Relaxed crystal structures

Li2MgSiS4 (Pnma), relaxed in r2SCAN:
{"group": "Pnma", "cell": {"a": 13.444, "b": 7.796, "c": 6.067}, "sites": [["Li", "8d", 0.1814, 0.9739, 0.6404], ["Mg", "4a", 0, 0, 0], ["Si", "4c", 0.0819, 0.25, 0.3796], ["S", "4c", 0.0929, 0.25, 0.7288], ["S", "4c", 0.4346, 0.25, 0.2676], ["S", "8d", 0.1471, 0.0217, 0.2562]]}

Li2SiSeS4 (Pnma), relaxed in r2SCAN:
{"group": "Pnma", "cell": {"a": 10.408, "b": 8.403, "c": 8.341}, "sites": [["Li", "8d", 0.1441, 0.0345, 0.4955], ["Si", "4c", 0.4169, 0.25, 0.7612], ["Se", "4a", 0, 0, 0], ["S", "4c", 0.0873, 0.25, 0.888], ["S", "4c", 0.469, 0.25, 0.0045], ["S", "8d", 0.1805, 0.5341, 0.2013]]}

Li2MgSiS4 (Pnma), relaxed in r2SCAN:
{"group": "Pnma", "cell": {"a": 10.65, "b": 8.446, "c": 8.05}, "sites": [["Li", "8d", 0.1403, 0.0334, 0.4972], ["Si", "4c", 0.4127, 0.25, 0.7583], ["Mg", "4a", 0, 0, 0], ["S", "4c", 0.0753, 0.25, 0.8974], ["S", "4c", 0.4685, 0.25, 0.0115], ["S", "8d", 0.1798, 0.5337, 0.1978]]}

Li2MgSiS4 (Pnma), relaxed in r2SCAN:
{"group": "Pnma", "cell": {"a": 12.94, "b": 7.427, "c": 5.986}, "sites": [["Li", "4a", 0, 0, 0], ["Li", "4c", 0.4036, 0.25, 0.6465], ["Mg", "4c", 0.2602, 0.25, 0.0206], ["Si", "4c", 0.0825, 0.25, 0.4107], ["S", "4c", 0.0847, 0.25, 0.7617], ["S", "4c", 0.4336, 0.25, 0.2398], ["S", "8d", 0.1687, 0.0266, 0.2704]]}

Li2MgSiS4 (I-4), relaxed in r2SCAN:
{"group": "I-4", "cell": {"a": 5.59, "c": 10.382}, "sites": [["Li", "2b", 0, 0, 0.5], ["Li", "2d", 0, 0.5, 0.75], ["Mg", "2a", 0, 0, 0], ["Si", "2c", 0, 0.5, 0.25], ["S", "8g", 0.2249, 0.2803, 0.1334]]}

Li2MgSiS4 (Pc), relaxed in r2SCAN:
{"group": "Pn", "cell": {"a": 7.859, "b": 6.621, "c": 6.252, "beta": 89.72}, "sites": [["Li", "2a", 0.745, 0.3211, 0], ["Li", "2a", -0.0006, 0.8467, 0.9933], ["Mg", "2a", 0.2535, 0.3217, -0.0011], ["Si", "2a", -0.0002, 0.177, 0.501], ["S", "2a", 0.2252, 0.3247, 0.3917], ["S", "2a", 0.7757, 0.3234, 0.3874], ["S", "2a", 0.9966, 0.1836, 0.8418], ["S", "2a", 0.0019, 0.8739, 0.3863]]}

Li2MgSiS4 (Pna21), relaxed in r2SCAN:
{"group": "Pna2_1", "cell": {"a": 13.248, "b": 7.86, "c": 6.251}, "sites": [["Li", "4a", 0.161, 0.9998, 0], ["Li", "4a", 0.9238, 0.2412, 0.9946], ["Mg", "4a", 0.1606, 0.5086, 0.0009], ["Si", "4a", 0.0887, 0.2549, 0.502], ["S", "4a", 0.1617, 0.4811, 0.394], ["S", "4a", 0.1624, 0.0314, 0.3872], ["S", "4a", 0.0921, 0.2513, 0.8428], ["S", "4a", 0.9372, 0.244, 0.3878]]}
